Relaxed structures from a DFT study of a single Rh adatom on two layers of pseudomorphic Ir on Rh(111)

They can include metastable forms and reference structures, such as a clean host or a free molecule. Learned potentials proposed many of the starting structures, and made any amorphous part.

A clean slab (Ir32Rh48, net moment 7.5 μB), relaxed in r2SCAN+rVV10 with the first 32 atoms held:
80
Lattice="10.7147 0 0 5.3573 9.2792 0 0 0 24.2" pbc="T T F"
Rh 1.339 0.773 2
Rh 4.018 0.773 2
Rh 6.697 0.773 2
Rh 9.375 0.773 2
Rh 2.679 3.093 2
Rh 5.357 3.093 2
Rh 8.036 3.093 2
Rh 10.714 3.093 2
Rh 4.018 5.413 2
Rh 6.697 5.413 2
Rh 9.375 5.413 2
Rh 12.054 5.413 2
Rh 5.357 7.732 2
Rh 8.036 7.732 2
Rh 10.714 7.732 2
Rh 13.393 7.732 2
Rh 2.679 1.546 4.187
Rh 5.357 1.546 4.187
Rh 8.036 1.546 4.187
Rh 10.714 1.546 4.187
Rh 4.018 3.866 4.187
Rh 6.697 3.866 4.187
Rh 9.375 3.866 4.187
Rh 12.054 3.866 4.187
Rh 5.357 6.186 4.187
Rh 8.036 6.186 4.187
Rh 10.714 6.186 4.187
Rh 13.393 6.186 4.187
Rh 6.697 8.506 4.187
Rh 9.375 8.506 4.187
Rh 12.054 8.506 4.187
Rh 14.732 8.506 4.187
Rh 0 0 6.373
Rh 2.679 0 6.373
Rh 5.357 0 6.373
Rh 8.036 0 6.373
Rh 1.339 2.32 6.373
Rh 4.018 2.32 6.373
Rh 6.697 2.32 6.373
Rh 9.375 2.32 6.373
Rh 2.679 4.639 6.373
Rh 5.357 4.639 6.373
Rh 8.036 4.639 6.373
Rh 10.714 4.639 6.373
Rh 4.018 6.959 6.373
Rh 6.697 6.959 6.373
Rh 9.375 6.959 6.373
Rh 12.054 6.959 6.373
Ir 1.339 0.773 8.574
Ir 4.018 0.773 8.574
Ir 6.697 0.773 8.574
Ir 9.375 0.773 8.574
Ir 2.679 3.093 8.574
Ir 5.357 3.093 8.574
Ir 8.036 3.093 8.574
Ir 10.714 3.093 8.574
Ir 4.018 5.413 8.574
Ir 6.697 5.413 8.574
Ir 9.375 5.413 8.574
Ir 12.054 5.413 8.574
Ir 5.357 7.732 8.574
Ir 8.036 7.732 8.574
Ir 10.714 7.732 8.574
Ir 13.393 7.732 8.574
Ir 2.679 1.546 10.752
Ir 5.357 1.546 10.752
Ir 8.036 1.546 10.752
Ir 10.714 1.546 10.752
Ir 4.018 3.866 10.752
Ir 6.697 3.866 10.752
Ir 9.375 3.866 10.752
Ir 12.054 3.866 10.752
Ir 5.357 6.186 10.752
Ir 8.036 6.186 10.752
Ir 10.714 6.186 10.752
Ir 13.393 6.186 10.752
Ir 6.697 8.506 10.752
Ir 9.375 8.506 10.752
Ir 12.054 8.506 10.752
Ir 14.732 8.506 10.752

A clean slab (Ir32Rh48), relaxed in PBEsol with the first 32 atoms held:
80
Lattice="10.692 0 0 5.346 9.2596 0 0 0 24.1489" pbc="T T F"
Rh 1.336 0.771 1.996
Rh 4.009 0.771 1.996
Rh 6.682 0.771 1.996
Rh 9.355 0.771 1.996
Rh 2.673 3.086 1.996
Rh 5.346 3.086 1.996
Rh 8.019 3.086 1.996
Rh 10.692 3.086 1.996
Rh 4.009 5.401 1.996
Rh 6.682 5.401 1.996
Rh 9.355 5.401 1.996
Rh 12.028 5.401 1.996
Rh 5.346 7.716 1.996
Rh 8.019 7.716 1.996
Rh 10.692 7.716 1.996
Rh 13.365 7.716 1.996
Rh 2.673 1.543 4.178
Rh 5.346 1.543 4.178
Rh 8.019 1.543 4.178
Rh 10.692 1.543 4.178
Rh 4.009 3.858 4.178
Rh 6.682 3.858 4.178
Rh 9.355 3.858 4.178
Rh 12.028 3.858 4.178
Rh 5.346 6.173 4.178
Rh 8.019 6.173 4.178
Rh 10.692 6.173 4.178
Rh 13.365 6.173 4.178
Rh 6.682 8.488 4.178
Rh 9.355 8.488 4.178
Rh 12.028 8.488 4.178
Rh 14.701 8.488 4.178
Rh 0 0 6.358
Rh 2.673 0 6.358
Rh 5.346 0 6.358
Rh 8.019 0 6.358
Rh 1.336 2.315 6.358
Rh 4.009 2.315 6.358
Rh 6.682 2.315 6.358
Rh 9.355 2.315 6.358
Rh 2.673 4.63 6.358
Rh 5.346 4.63 6.358
Rh 8.019 4.63 6.358
Rh 10.692 4.63 6.358
Rh 4.009 6.944 6.358
Rh 6.682 6.944 6.358
Rh 9.355 6.944 6.358
Rh 12.028 6.944 6.358
Ir 1.336 0.771 8.557
Ir 4.009 0.771 8.557
Ir 6.682 0.771 8.557
Ir 9.355 0.771 8.557
Ir 2.673 3.086 8.557
Ir 5.346 3.086 8.557
Ir 8.019 3.086 8.557
Ir 10.692 3.086 8.557
Ir 4.009 5.401 8.557
Ir 6.682 5.401 8.557
Ir 9.355 5.401 8.557
Ir 12.028 5.401 8.557
Ir 5.346 7.716 8.557
Ir 8.019 7.716 8.557
Ir 10.692 7.716 8.557
Ir 13.365 7.716 8.557
Ir 2.673 1.543 10.733
Ir 5.346 1.543 10.733
Ir 8.019 1.543 10.733
Ir 10.692 1.543 10.733
Ir 4.009 3.858 10.733
Ir 6.682 3.858 10.733
Ir 9.355 3.858 10.733
Ir 12.028 3.858 10.733
Ir 5.346 6.173 10.733
Ir 8.019 6.173 10.733
Ir 10.692 6.173 10.733
Ir 13.365 6.173 10.733
Ir 6.682 8.488 10.733
Ir 9.355 8.488 10.733
Ir 12.028 8.488 10.733
Ir 14.701 8.488 10.733

A clean slab (Ir32Rh48), relaxed in RPBE with the first 32 atoms held:
80
Lattice="10.9002 0 0 5.4501 9.4399 0 0 0 24.6191" pbc="T T F"
Rh 1.362 0.786 2.035
Rh 4.087 0.786 2.035
Rh 6.813 0.786 2.035
Rh 9.538 0.786 2.035
Rh 2.725 3.146 2.035
Rh 5.45 3.146 2.035
Rh 8.175 3.146 2.035
Rh 10.9 3.146 2.035
Rh 4.087 5.506 2.035
Rh 6.812 5.506 2.035
Rh 9.537 5.506 2.035
Rh 12.263 5.506 2.035
Rh 5.45 7.866 2.035
Rh 8.175 7.866 2.035
Rh 10.9 7.866 2.035
Rh 13.625 7.866 2.035
Rh 2.725 1.573 4.26
Rh 5.45 1.573 4.26
Rh 8.175 1.573 4.26
Rh 10.9 1.573 4.26
Rh 4.087 3.933 4.26
Rh 6.812 3.933 4.26
Rh 9.537 3.933 4.26
Rh 12.263 3.933 4.26
Rh 5.45 6.293 4.26
Rh 8.175 6.293 4.26
Rh 10.9 6.293 4.26
Rh 13.625 6.293 4.26
Rh 6.812 8.653 4.26
Rh 9.537 8.653 4.26
Rh 12.263 8.653 4.26
Rh 14.988 8.653 4.26
Rh 0 0 6.481
Rh 2.725 0 6.481
Rh 5.45 0 6.481
Rh 8.175 0 6.481
Rh 1.362 2.36 6.481
Rh 4.087 2.36 6.481
Rh 6.813 2.36 6.481
Rh 9.537 2.36 6.481
Rh 2.725 4.72 6.481
Rh 5.45 4.72 6.481
Rh 8.175 4.72 6.481
Rh 10.9 4.72 6.481
Rh 4.087 7.08 6.481
Rh 6.812 7.08 6.481
Rh 9.538 7.08 6.481
Rh 12.263 7.08 6.481
Ir 1.362 0.786 8.712
Ir 4.087 0.786 8.712
Ir 6.813 0.786 8.712
Ir 9.538 0.786 8.712
Ir 2.725 3.146 8.712
Ir 5.45 3.146 8.712
Ir 8.175 3.146 8.712
Ir 10.9 3.146 8.712
Ir 4.087 5.506 8.712
Ir 6.812 5.506 8.712
Ir 9.537 5.506 8.712
Ir 12.263 5.506 8.712
Ir 5.45 7.866 8.712
Ir 8.175 7.866 8.712
Ir 10.9 7.866 8.712
Ir 13.625 7.866 8.712
Ir 2.725 1.573 10.913
Ir 5.45 1.573 10.913
Ir 8.175 1.573 10.913
Ir 10.9 1.573 10.913
Ir 4.087 3.933 10.913
Ir 6.812 3.933 10.913
Ir 9.537 3.933 10.913
Ir 12.263 3.933 10.913
Ir 5.45 6.293 10.913
Ir 8.175 6.293 10.913
Ir 10.9 6.293 10.913
Ir 13.625 6.293 10.913
Ir 6.812 8.653 10.913
Ir 9.537 8.653 10.913
Ir 12.263 8.653 10.913
Ir 14.988 8.653 10.913
